Relaxed structures from a DFT study of interstitial H near the interface of HfO2/SiO2 on Si(110)

They can include metastable forms and reference structures, such as a clean host or a free molecule. Learned potentials proposed many of the starting structures, and made any amorphous part.

A periodic cell (H5Hf34O130Si122, net moment 1 μB), relaxed in r2SCAN:
291
Lattice="10.8885 0 0 0 11.549 0 -0.6497 0.8591 35.8661" pbc="T T T"
Si 2.397 5.848 0.155
Si 8.021 5.995 0.238
Si 2.533 9.871 0.247
Si 6.757 3.95 0.323
Si 1.183 7.908 0.312
Si 6.709 7.969 0.257
Si 7.911 10.023 0.356
Si 6.503 0.358 0.544
Si 8.097 2.043 0.527
Si 2.577 2.127 0.473
Si 1.103 3.938 0.525
Si 1.214 0.227 0.555
Si 3.924 5.958 2.071
Si 9.334 5.971 2.248
Si 5.302 7.903 2.179
Si 3.886 9.798 2.215
Si 5.357 4.068 2.258
Si 10.727 7.905 2.278
Si 9.33 9.839 2.28
Si 5.18 0.201 2.413
Si 10.752 0.167 2.445
Si 9.43 2.099 2.423
Si 3.934 2.178 2.373
Si 10.696 4.051 2.438
Si 2.595 5.981 4.111
Si 6.66 4.07 4.22
Si 8.013 5.991 4.197
Si 1.192 7.885 4.206
Si 6.617 7.886 4.158
Si 2.569 9.79 4.193
Si 7.994 9.8 4.22
Si 1.248 0.183 4.293
Si 6.642 0.181 4.253
Si 7.984 2.117 4.265
Si 2.547 2.156 4.267
Si 1.208 4.086 4.301
Si 5.291 4.061 6.136
Si 3.918 5.976 6.096
Si 9.364 5.985 6.134
Si 5.285 7.887 6.098
Si 3.938 9.809 6.125
Si 5.284 0.195 6.16
Si 10.73 0.191 6.158
Si 3.938 2.134 6.16
Si 9.373 2.127 6.181
Si 10.73 4.066 6.22
Si 10.748 7.89 6.153
Si 9.366 9.807 6.15
Si 1.234 0.192 8.031
Si 7.999 5.982 8.045
Si 6.619 7.887 8.03
Si 6.64 0.203 8.08
Si 2.584 2.129 8.083
Si 8.009 2.13 8.11
Si 1.218 4.048 8.144
Si 6.646 4.05 8.066
Si 2.588 5.962 8.074
Si 1.236 7.9 8.069
Si 2.593 9.82 8.069
Si 7.985 9.807 8.073
Si 9.423 5.992 9.915
Si 10.707 11.73 9.873
Si 3.906 2.138 10.036
Si 9.414 2.124 10.019
Si 5.325 4.027 10.02
Si 3.93 5.93 10.04
Si -0.13 7.916 9.979
Si 5.263 7.883 9.956
Si 3.926 9.825 10.035
Si 9.36 9.817 9.988
Si 5.284 11.754 10.002
Si -0.148 4.072 10.08
Si 6.864 4.019 11.834
Si 8.107 5.991 11.817
Si 6.721 7.871 11.783
Si 1.14 11.733 11.753
Si 2.385 2.171 11.868
Si 1.258 7.865 11.884
Si 6.682 11.774 11.887
Si 8.131 2.06 11.993
Si 2.565 5.941 12.001
Si 2.533 9.842 11.968
Si 8.044 9.823 11.956
Si 1.045 4.074 12.141
Si 5.157 0.436 13.639
Si 3.838 2.343 13.631
Si 5.381 4.096 13.566
Si 5.4 8.003 13.678
Si 4.11 9.916 13.74
Si -0.098 11.707 13.71
Si 4.081 6.006 13.827
Si 9.302 5.999 13.826
Si -0.054 7.786 13.798
Si 9.512 9.689 13.851
Si 9.267 1.9 14.115
Si 10.475 4 14.182
O 1.272 11.841 14.675
H 5.855 0.677 14.904
H 8.306 6.22 14.913
O 6.389 8.348 14.941
O 3.283 2.788 15.155
O 5.63 3.954 15.237
O 0.856 7.817 15.2
O 3.508 5.481 15.315
O 8.791 9.326 15.298
O 8.279 1.463 15.383
O 3.862 9.668 15.361
O 0.292 4.24 15.682
Si 4.102 4.036 15.888
Si 7.305 9.22 15.94
O 6.885 10.782 16.126
Si 1.295 11.539 16.253
O 0.454 10.165 16.42
Si 7.671 0.578 16.624
Si 0.939 8.627 16.59
Si 3.473 9.891 16.892
O 2.747 11.343 16.922
O 0.577 1.18 17.013
Si -0.077 4.507 17.228
O 2.437 8.672 17.205
O 7.208 8.453 17.341
O 9.451 5.384 17.384
O 6.609 1.441 17.506
O 4.037 3.929 17.474
O 8.86 11.641 17.617
O -0.033 8.017 17.697
O 1.117 5.255 18.03
O 10.468 3.17 18.065
O 4.571 9.891 18.08
Si 0.531 1.931 18.421
Si 8.677 5.749 18.735
O 7.087 5.873 18.655
Si 6.553 1.797 19.099
O 1.982 2.317 19.051
O 9.013 7.324 19.186
Hf 6.872 7.922 19.179
Si 10.514 7.993 19.257
O 7.367 3.147 19.386
Hf 3.738 3.644 19.415
Hf 9.176 11.135 19.483
O -0.059 1 19.643
Si 1.313 5.54 19.639
O 4.773 7.859 19.627
Si 4.24 9.441 19.627
O 5.044 2.035 19.686
O 7.782 9.597 19.839
O 7.311 0.583 19.923
O 2.891 5.574 19.909
O 0.626 6.978 20.011
O 10.428 9.436 19.989
O 9.027 4.99 20.124
O 2.749 9.788 20.09
O 0.621 4.37 20.515
O 5.071 4.789 20.516
O 5.266 10.049 20.713
Hf 7.024 4.528 20.76
O 6.712 6.726 21.032
Hf 1.677 1.478 21.09
O 3.07 2.936 21.218
Hf 4.473 6.627 21.388
Hf 6.945 10.734 21.538
O 9.067 11.295 21.529
O 3.213 11.99 21.76
Hf 10.129 4.69 21.942
O 3.088 7.981 21.997
O 0.747 11.217 21.999
O 6.403 3.075 22.111
O 9.56 7.436 22.095
Hf 2.501 10.007 22.104
Hf 10.006 9.435 22.222
Hf 4.593 2.082 22.257
O 8.098 5.025 22.577
O 7.834 9.219 22.611
O 5.804 11.956 22.58
O 9.487 2.877 22.672
O 3.39 5.637 22.824
Hf 7.736 7.14 22.804
O 1.059 2.161 22.865
O 0.952 8.804 22.939
O 0.538 5.576 23.034
O 5.609 7.463 23.118
Hf 10.189 0.89 23.223
Hf 1.797 7.026 23.46
Hf 7.631 2.911 23.736
O 3.77 10.03 23.768
O 8.287 0.996 23.946
O 3.66 3.075 23.856
O 9.826 10.505 23.895
O 5.924 4.807 24.498
Hf 4.899 11.723 24.48
Hf 3.964 4.952 24.595
Hf 4.926 8.55 24.625
O 6.295 10.147 24.637
O 6.01 1.956 24.711
Hf 1.882 2.394 24.783
O 8.323 6.777 24.772
O 3.336 7.202 24.869
O 0.158 1.196 25.041
O 3.084 0.835 25.291
Hf 8.284 10.599 25.331
O 2.021 4.387 25.38
O 0.675 6.886 25.379
O 7.912 3.567 25.656
Hf 7.136 5.497 26.008
O 9.738 9.28 26.025
O 5.864 7.16 26.055
Hf 9.777 7.402 26.111
O 8.831 12.048 26.503
O 5.266 11.921 26.596
Hf 6.354 2.424 26.675
O 3.85 5.536 26.734
O 4.528 9.31 26.734
O 1.556 2.095 26.915
Hf 1.675 5.781 26.875
O 7.391 9.848 27.032
Hf -0.159 12.099 27.047
O 4.321 2.649 27.182
Hf 3.203 0.839 27.395
O 6.17 4.357 27.407
O 8.536 6.24 27.375
O 1.684 10.888 27.4
Hf 4.46 7.39 27.482
O 0.087 4.686 27.589
O 2.467 7.657 27.669
Hf 5.8 10.409 27.848
O -0.073 7.378 27.96
Hf 1.066 9.09 28.254
Hf 4.345 4.236 28.428
O 6.724 1.742 28.479
O -0.465 1.766 28.512
O 2.41 4.617 28.527
O 10.298 10.435 28.471
Hf 0.994 3.071 28.703
H 6.734 8.288 28.823
Hf 9.736 5.697 28.976
O 5.801 8.519 28.971
O 4.259 11.461 29.005
O 4.861 6.154 29.103
O 2.596 1.869 29.278
O 7.908 11.352 29.518
O 8.205 4.687 29.767
Si 9.342 10.627 29.769
Si 7.236 1.234 29.911
O 1.566 9.015 30.108
O 0.134 4.337 30.152
O 8.862 9.179 30.232
O 4.637 3.338 30.322
Hf 4.047 1.157 30.581
O 8.298 2.225 30.592
O 9.753 6.83 30.611
Hf 5.314 7.104 30.792
O 5.985 0.974 30.892
O 10.22 11.429 30.854
Si 8.136 3.764 31.082
O 3.919 8.412 31.126
O 7.194 7.393 31.176
Si 8.729 7.908 31.207
Si 2.335 8.472 31.435
O 0.36 2.265 31.626
Si 0.01 3.86 31.711
Si 5.149 3.995 31.752
O 4.742 5.543 31.845
O 6.75 3.91 31.898
O 1.818 6.995 31.86
Si -0.316 0.845 32.087
O 9.352 4.072 32.133
O 3.229 11.757 32.09
O 1.075 4.625 32.66
O 9.037 8.42 32.711
O 2.066 9.436 32.692
O 4.401 3.01 32.818
O 9.217 1.107 32.922
O 0.771 11.661 33.015
Si 1.275 6.175 33.142
Si 2.233 10.991 33.109
O -0.192 6.644 33.6
Si 9.588 7.715 34.044
O 2.257 6.398 34.436
Si 8.961 1.149 34.507
Si 4.342 3.006 34.454
O 2.695 10.977 34.673
O 8.405 6.927 34.818
O 8.144 2.487 34.934
O 2.799 3.035 34.925
O 5.112 4.366 34.923
H 5.154 8.818 34.931
O 8.2 11.322 34.926
O 5.029 1.647 35.018
O -0.617 8.844 34.979
O -0.479 1.264 35.178
H -0.493 4.628 35.251

A periodic cell (H5Hf34O130Si122, net moment 1 μB), relaxed in r2SCAN:
291
Lattice="10.8885 0 0 0 11.549 0 -0.6497 0.8591 35.8661" pbc="T T T"
Si 2.409 5.907 0.184
Si 8.03 6.08 0.217
Si 6.786 4.02 0.297
Si 1.208 7.971 0.323
Si 6.704 8.038 0.264
Si 2.58 9.91 0.273
Si 7.916 10.082 0.352
Si 6.519 0.426 0.533
Si 8.118 2.104 0.499
Si 2.597 2.186 0.462
Si 1.118 3.993 0.533
Si 1.252 0.274 0.551
Si 3.944 6.013 2.081
Si 5.383 4.123 2.235
Si 9.346 6.027 2.226
Si 5.314 7.958 2.19
Si 3.911 9.858 2.24
Si 10.732 7.962 2.267
Si 9.343 9.902 2.27
Si 10.784 0.216 2.439
Si 5.201 0.265 2.405
Si 9.45 2.144 2.403
Si 3.951 2.24 2.362
Si 10.703 4.104 2.436
Si 2.6 6.022 4.105
Si 6.653 0.228 4.248
Si 7.997 2.158 4.246
Si 6.674 4.112 4.203
Si 8.02 6.033 4.176
Si 1.201 7.929 4.195
Si 6.631 7.93 4.161
Si 2.572 9.836 4.197
Si 8.003 9.847 4.208
Si 1.259 0.232 4.298
Si 2.554 2.201 4.252
Si 1.214 4.13 4.301
Si 5.277 0.22 6.147
Si 10.723 0.216 6.148
Si 3.936 2.163 6.149
Si 5.29 4.084 6.112
Si 3.918 6.002 6.089
Si 9.363 6.013 6.118
Si 5.282 7.91 6.088
Si 10.743 7.914 6.135
Si 3.937 9.835 6.126
Si 9.365 9.837 6.141
Si 9.371 2.156 6.172
Si 10.723 4.089 6.211
Si 1.224 0.201 8.021
Si 6.635 4.059 8.046
Si 7.983 5.988 8.022
Si 6.611 7.9 8.021
Si 6.627 0.21 8.067
Si 2.565 2.136 8.062
Si 7.994 2.132 8.094
Si 1.202 4.056 8.138
Si 2.574 5.963 8.059
Si 1.224 7.904 8.056
Si 2.577 9.824 8.059
Si 7.971 9.813 8.051
Si 9.397 5.982 9.9
Si 5.239 7.872 9.94
Si 10.682 11.715 9.854
Si 3.879 2.131 10.017
Si 9.389 2.108 10.007
Si 5.296 4.017 9.989
Si 3.909 5.924 10.025
Si -0.154 7.901 9.961
Si 3.902 9.814 10.027
Si 9.338 9.804 9.969
Si 5.253 11.744 9.976
Si -0.18 4.057 10.064
Si 1.106 11.714 11.739
Si 2.351 2.15 11.848
Si 6.831 3.998 11.802
Si 8.07 5.971 11.796
Si 6.682 7.853 11.777
Si 1.228 7.844 11.871
Si 8.01 9.8 11.929
Si 6.651 11.751 11.86
Si 8.094 2.037 11.974
Si 2.533 5.918 11.974
Si 2.499 9.821 11.957
Si 1.012 4.053 12.124
Si 5.351 4.067 13.53
Si 5.133 0.406 13.615
Si 3.808 2.31 13.607
Si 5.355 7.975 13.669
Si 4.072 9.895 13.731
Si -0.145 11.683 13.69
Si 4.045 5.977 13.799
Si 9.265 5.969 13.806
Si -0.092 7.757 13.778
Si 9.472 9.662 13.821
Si 9.215 1.875 14.104
Si 10.436 3.965 14.146
O 1.218 11.813 14.68
H 5.837 0.66 14.877
H 8.276 6.185 14.903
O 6.321 8.304 14.972
O 3.265 2.744 15.152
O 5.616 3.925 15.212
O 0.811 7.791 15.201
O 3.481 5.448 15.304
O 8.737 9.321 15.28
O 8.236 1.439 15.408
O 3.816 9.684 15.37
O 0.256 4.206 15.668
Si 4.088 4.004 15.838
Si 7.259 9.197 15.916
O 6.823 10.749 16.152
Si 1.228 11.512 16.249
O 0.393 10.137 16.441
Si 7.599 0.554 16.618
Si 0.897 8.604 16.578
Si 3.418 9.888 16.891
O 0.487 1.139 17.019
O 2.669 11.329 16.956
Si -0.114 4.487 17.196
O 2.391 8.659 17.214
O 7.192 8.448 17.346
O 4.038 3.902 17.444
O 9.427 5.385 17.378
O 6.521 1.393 17.53
O -0.067 7.99 17.703
O 8.77 11.633 17.659
O 1.084 5.229 18.019
O 10.423 3.167 18.068
O 4.51 9.896 18.099
Si 0.471 1.914 18.404
Si 8.653 5.737 18.724
O 7.059 5.849 18.666
O 1.934 2.291 19.025
Si 6.512 1.781 19.103
O 8.973 7.313 19.201
Hf 6.851 7.915 19.158
Hf 3.638 3.692 19.338
Si 10.476 7.988 19.254
O 7.307 3.144 19.353
Hf 9.126 11.126 19.496
Si 1.259 5.537 19.618
Si 4.203 9.459 19.644
O -0.11 1.001 19.659
O 4.766 7.885 19.671
O 5.002 2.034 19.76
O 2.848 5.577 19.873
O 7.7 9.607 19.879
O 7.26 0.6 19.981
O 0.581 6.968 20.018
O 10.369 9.428 19.995
O 9.006 4.965 20.111
O 2.706 9.766 20.133
O 0.599 4.354 20.503
O 5.019 4.741 20.509
Hf 6.999 4.53 20.728
O 5.191 10.116 20.744
O 6.681 6.69 21.026
Hf 1.608 1.455 21.075
O 2.997 2.934 21.154
Hf 4.473 6.603 21.385
Hf 6.897 10.73 21.57
O 9.026 11.279 21.558
O 3.172 12.007 21.791
Hf 10.101 4.629 21.928
Hf 4.597 2.069 21.959
O 3.083 7.942 22.031
O 0.716 11.182 22.02
O 6.392 3.033 22.071
O 9.534 7.446 22.106
Hf 2.485 9.977 22.135
Hf 9.979 9.422 22.248
O 8.079 5 22.549
O 7.755 9.193 22.6
O 5.67 11.974 22.645
O 9.442 2.838 22.68
O 1.01 2.152 22.84
O 3.389 5.552 22.8
Hf 7.718 7.111 22.801
O 0.499 5.543 23.015
O 0.94 8.768 22.964
O 5.59 7.38 23.113
Hf 10.126 0.854 23.24
Hf 1.784 6.964 23.447
O 3.757 2.87 23.724
Hf 7.585 2.901 23.746
O 3.807 10.011 23.757
O 9.752 10.462 23.932
O 8.249 0.981 23.962
O 5.98 4.686 24.453
Hf 4.012 4.803 24.519
Hf 4.867 8.468 24.61
Hf 4.984 11.662 24.584
Hf 1.917 2.276 24.73
O 6.298 10.108 24.739
O 6.042 1.877 24.796
O 8.335 6.738 24.757
O 3.328 7.108 24.845
O 0.209 1.114 25.018
O 3.143 0.761 25.277
O 2.081 4.254 25.273
O 0.699 6.794 25.379
Hf 8.284 10.532 25.481
O 7.955 3.522 25.656
Hf 7.154 5.45 26.002
O 5.878 7.092 26.017
Hf 9.807 7.323 26.103
O 9.715 9.21 26.066
O 8.916 12.019 26.536
O 4.47 9.214 26.617
Hf 6.438 2.372 26.729
O 3.895 5.401 26.655
O 5.276 11.824 26.657
Hf 1.762 5.642 26.799
O 1.589 2.046 26.906
Hf -0.051 12.061 27.043
O 4.39 2.584 27.166
O 8.597 6.137 27.327
O 7.418 9.857 27.253
Hf 3.273 0.819 27.425
O 6.224 4.304 27.407
O 1.755 10.835 27.377
Hf 4.473 7.309 27.469
O 0.14 4.641 27.573
O 2.457 7.514 27.618
Hf 5.663 10.192 27.908
O -0.123 7.418 27.989
Hf 1.167 9.014 28.235
Hf 4.397 4.169 28.437
O 6.799 1.744 28.538
O 2.455 4.544 28.487
O -0.473 10.424 28.504
O -0.375 1.666 28.569
Hf 1.039 3.03 28.742
Hf 9.799 5.684 28.959
O 5.393 8.478 28.957
O 4.313 11.443 29.035
O 4.872 6.052 29.06
O 2.666 1.852 29.279
H 8.346 9.046 29.297
O 8.135 11.47 29.647
O 8.247 4.751 29.784
Si 9.558 10.789 29.806
Si 7.315 1.277 29.977
O 0.179 4.361 30.138
O 1.714 8.978 30.061
O 8.863 9.218 30.114
O 4.716 3.311 30.322
Hf 4.135 1.158 30.625
O 8.337 2.311 30.642
O 9.782 6.885 30.571
Hf 5.313 7.203 30.672
O 6.066 0.933 30.928
O -0.436 11.342 30.992
Si 8.162 3.848 31.118
O 7.206 7.484 31.123
Si 8.744 7.88 31.229
O 3.969 8.426 31.352
Si 2.371 8.503 31.489
O 0.391 2.311 31.586
Si 0.049 3.91 31.716
Si 5.172 4.062 31.743
O 4.757 5.6 31.733
O 6.776 3.993 31.919
O 1.79 7.044 31.867
O 9.399 4.154 32.139
O 3.329 11.749 32.115
Si -0.198 0.898 32.175
O 9.116 8.526 32.641
O 1.966 9.533 32.65
O 1.107 4.673 32.659
O 4.418 3.071 32.797
O 9.29 1.122 32.921
O 0.926 11.85 33.134
Si 1.271 6.227 33.164
Si 2.316 11.03 33.163
O -0.221 6.685 33.56
Si 9.619 7.811 34.029
Si 4.361 3.075 34.448
O 2.246 6.473 34.441
Si 8.971 1.186 34.514
O 2.799 10.939 34.703
O 8.383 7.08 34.755
O 8.154 2.535 34.888
O 2.815 3.112 34.901
O 5.143 4.436 34.884
O -0.547 8.927 34.929
H 5.155 8.886 34.933
O 8.195 11.362 34.893
O 5.041 1.711 34.997
O -0.482 1.301 35.201
H -0.47 4.704 35.246

A periodic cell (H5Hf34O130Si122, charge -1), relaxed in r2SCAN:
291
Lattice="10.8885 0 0 0 11.549 0 -0.6497 0.8591 35.8661" pbc="T T T"
Si 2.401 5.863 0.158
Si 8.025 6.01 0.249
Si 2.548 9.875 0.244
Si 6.762 3.969 0.324
Si 1.182 7.924 0.329
Si 6.703 7.977 0.251
Si 7.896 10.038 0.332
Si 1.224 0.233 0.542
Si 6.49 0.384 0.508
Si 2.575 2.145 0.46
Si 8.101 2.051 0.491
Si 1.1 3.954 0.526
Si 3.922 5.969 2.075
Si 5.301 7.915 2.178
Si 3.885 9.811 2.222
Si 5.357 4.078 2.259
Si 9.332 5.986 2.26
Si 10.726 7.919 2.292
Si 9.325 9.854 2.264
Si 5.179 0.216 2.394
Si 10.761 0.174 2.438
Si 9.432 2.103 2.4
Si 3.929 2.19 2.365
Si 10.691 4.061 2.436
Si 2.59 5.992 4.11
Si 6.638 0.193 4.237
Si 7.985 2.126 4.247
Si 6.659 4.078 4.218
Si 8.007 6.002 4.201
Si 1.188 7.897 4.216
Si 6.614 7.899 4.156
Si 2.566 9.802 4.198
Si 7.992 9.814 4.207
Si 1.243 0.193 4.294
Si 2.541 2.166 4.259
Si 1.202 4.095 4.298
Si 5.279 0.206 6.147
Si 5.286 4.069 6.13
Si 3.911 5.984 6.092
Si 9.356 5.995 6.136
Si 5.278 7.898 6.093
Si 3.932 9.82 6.128
Si 9.357 9.818 6.143
Si 10.721 0.2 6.155
Si 3.931 2.143 6.151
Si 9.365 2.136 6.172
Si 10.721 4.075 6.215
Si 10.74 7.901 6.156
Si 1.224 0.2 8.029
Si 7.987 5.992 8.044
Si 6.606 7.897 8.028
Si 6.629 0.211 8.07
Si 2.573 2.137 8.072
Si 8 2.137 8.103
Si 1.207 4.057 8.138
Si 6.636 4.059 8.06
Si 2.579 5.971 8.067
Si 1.227 7.91 8.069
Si 2.584 9.83 8.071
Si 7.973 9.816 8.066
Si 9.411 6.005 9.912
Si 10.695 11.734 9.87
Si 3.891 2.144 10.023
Si 9.402 2.13 10.016
Si 5.31 4.034 10.008
Si 3.915 5.938 10.033
Si -0.139 7.927 9.978
Si 5.247 7.893 9.954
Si 3.909 9.835 10.042
Si 9.346 9.823 9.982
Si 5.271 11.76 9.991
Si -0.165 4.08 10.07
Si 2.358 2.176 11.845
Si 6.855 4.027 11.814
Si 8.089 6.004 11.809
Si 6.7 7.884 11.784
Si 1.117 11.737 11.756
Si 1.243 7.878 11.886
Si 6.67 11.777 11.873
Si 8.114 2.063 11.99
Si 2.543 5.948 11.988
Si 8.034 9.827 11.954
Si 2.524 9.854 11.987
Si 1.022 4.078 12.129
Si 5.362 4.104 13.529
Si 5.148 0.454 13.623
Si 3.818 2.35 13.593
Si 5.382 8.012 13.685
Si -0.128 11.715 13.714
Si 4.063 6.015 13.804
Si 9.283 6.004 13.816
Si -0.064 7.786 13.803
Si 4.105 9.935 13.77
Si 9.496 9.689 13.858
Si 9.225 1.9 14.128
Si 10.442 3.996 14.16
O 1.247 11.851 14.673
H 5.844 0.752 14.878
H 8.285 6.222 14.901
O 6.373 8.322 14.956
O 3.264 2.791 15.117
O 5.616 3.953 15.198
O 0.859 7.802 15.198
O 3.493 5.482 15.29
O 8.764 9.327 15.298
O 8.237 1.482 15.406
O 3.88 9.719 15.398
O 0.263 4.234 15.656
Si 4.089 4.034 15.846
Si 7.276 9.227 15.942
O 6.841 10.79 16.077
Si 1.251 11.536 16.25
O 0.435 10.146 16.389
Si 7.608 0.576 16.63
Si 0.937 8.619 16.587
Si 3.456 9.927 16.926
O 2.695 11.362 16.942
O 0.484 1.151 16.998
Si -0.136 4.504 17.195
O 2.433 8.688 17.206
O 9.397 5.392 17.33
O 4.032 3.919 17.429
O 7.183 8.505 17.362
O 6.521 1.398 17.527
O 8.78 11.627 17.632
O -0.038 8.01 17.69
O 10.4 3.166 18.022
O 1.052 5.257 17.995
O 4.544 9.954 18.121
Si 0.461 1.927 18.396
O 7.046 5.89 18.617
Si 8.636 5.76 18.691
O 1.923 2.31 18.992
Si 6.503 1.794 19.114
O 8.982 7.331 19.152
Hf 6.848 7.938 19.202
Si 10.481 7.999 19.247
O 7.302 3.159 19.326
Hf 3.649 3.715 19.355
Hf 9.107 11.117 19.502
O -0.126 1.009 19.63
Si 1.244 5.536 19.606
O 4.992 2.053 19.739
O 4.773 7.919 19.662
Si 4.243 9.501 19.679
O 2.829 5.574 19.832
O 7.716 9.614 19.908
O 7.251 0.608 19.979
O 0.584 6.976 19.999
O 10.387 9.447 19.961
O 8.997 4.978 20.062
O 2.743 9.826 20.126
O 0.57 4.349 20.465
O 5.019 4.788 20.484
Hf 6.994 4.55 20.712
O 5.249 10.124 20.777
O 6.705 6.724 20.995
Hf 1.6 1.463 21.067
O 2.983 2.962 21.127
Hf 4.487 6.645 21.427
O 9.043 11.288 21.528
Hf 6.922 10.79 21.662
O 3.164 12.038 21.797
Hf 10.085 4.635 21.916
Hf 4.568 2.119 21.999
O 6.377 3.057 22.035
O 3.085 7.968 21.997
O 0.72 11.206 21.983
O 9.541 7.467 22.061
Hf 2.484 9.996 22.145
Hf 10 9.445 22.247
O 8.072 5.027 22.488
O 7.811 9.233 22.645
O 5.626 12.021 22.633
O 9.419 2.865 22.687
O 0.996 2.187 22.799
O 3.395 5.571 22.781
Hf 7.743 7.126 22.804
O 0.949 8.776 22.937
O 0.5 5.543 22.976
O 5.61 7.401 23.09
Hf 10.137 0.886 23.23
Hf 1.778 6.965 23.448
O 3.747 2.904 23.721
Hf 7.545 2.871 23.74
O 8.185 0.924 23.806
O 3.756 10.001 23.768
O 9.838 10.513 23.906
O 5.976 4.637 24.415
Hf 4.017 4.861 24.546
Hf 4.891 8.48 24.639
O 6.255 10.13 24.605
Hf 4.908 11.669 24.579
Hf 1.883 2.335 24.743
O 8.335 6.663 24.696
O 6.037 1.837 24.812
O 3.349 7.101 24.81
O 0.157 1.21 24.999
O 3.076 0.791 25.232
O 2.091 4.311 25.275
O 0.722 6.824 25.328
Hf 8.241 10.537 25.375
O 7.953 3.454 25.621
O 9.552 9.123 25.924
Hf 7.165 5.392 25.994
O 5.889 7.07 25.983
Hf 9.803 7.263 26.088
O 8.876 12.044 26.425
O 4.532 9.221 26.602
O 5.17 11.787 26.622
O 3.927 5.421 26.656
Hf 6.451 2.285 26.754
Hf 1.753 5.72 26.837
O 1.579 2.082 26.868
O 7.336 9.953 27.076
Hf -0.13 12.11 27.051
O 4.416 2.557 27.204
O 8.653 5.979 27.186
Hf 3.202 0.825 27.415
O 6.272 4.211 27.413
O 1.718 10.85 27.358
Hf 4.511 7.339 27.482
O 0.159 4.733 27.577
O 2.493 7.569 27.625
O -0.087 7.445 27.936
Hf 5.701 10.253 27.947
Hf 1.131 9.051 28.278
Hf 4.416 4.19 28.417
O -0.515 10.476 28.445
O 6.805 1.401 28.477
O -0.458 1.806 28.466
O 2.484 4.592 28.488
Hf 0.982 3.145 28.682
O 5.391 8.52 28.95
O 4.996 6.05 29.022
O 4.22 11.442 29.021
Hf 9.629 5.834 29.083
H 8.404 7.232 29.169
O 2.602 1.879 29.252
O 8.22 4.616 29.794
O 8.047 11.186 29.796
Si 9.557 10.606 29.856
Si 7.292 1.064 29.979
O 1.777 8.973 30.085
O 0.2 4.315 30.185
O 4.707 3.29 30.304
O 9.449 9.12 30.376
Hf 4.055 1.162 30.576
O 8.302 2.15 30.584
Hf 5.453 7.23 30.638
O -0.414 11.522 30.826
O 5.983 0.877 30.903
O 9.847 6.63 30.93
Si 8.166 3.685 31.098
O 7.234 7.657 31.24
Si 8.848 7.866 31.203
O 4.036 8.361 31.366
Si 2.444 8.461 31.486
O 0.475 2.296 31.747
Si 0.054 3.875 31.741
Si 5.212 4.033 31.708
O 4.901 5.589 31.697
O 6.791 3.809 31.94
O 1.836 7.017 31.905
Si -0.205 0.872 32.133
O 3.248 11.799 32.123
O 9.381 3.979 32.151
O 1.072 4.663 32.725
O 2.064 9.469 32.687
O 4.39 3.113 32.8
O 9.069 8.413 32.753
O 9.271 1.066 32.907
Si 2.277 11.002 33.137
O 0.819 11.689 33.139
Si 1.298 6.208 33.181
O -0.121 6.692 33.753
Si 9.598 7.74 34.079
Si 4.339 3.064 34.424
Si 8.958 1.147 34.477
O 2.312 6.407 34.472
O 2.763 10.948 34.704
O 8.129 2.486 34.894
O 2.8 3.071 34.922
O 5.103 4.412 34.939
O 8.432 6.919 34.864
H 5.139 8.815 34.935
O 8.183 11.33 34.906
O 5.024 1.698 34.99
O 10.229 8.883 35.053
O -0.517 1.285 35.218
H -0.51 4.629 35.269
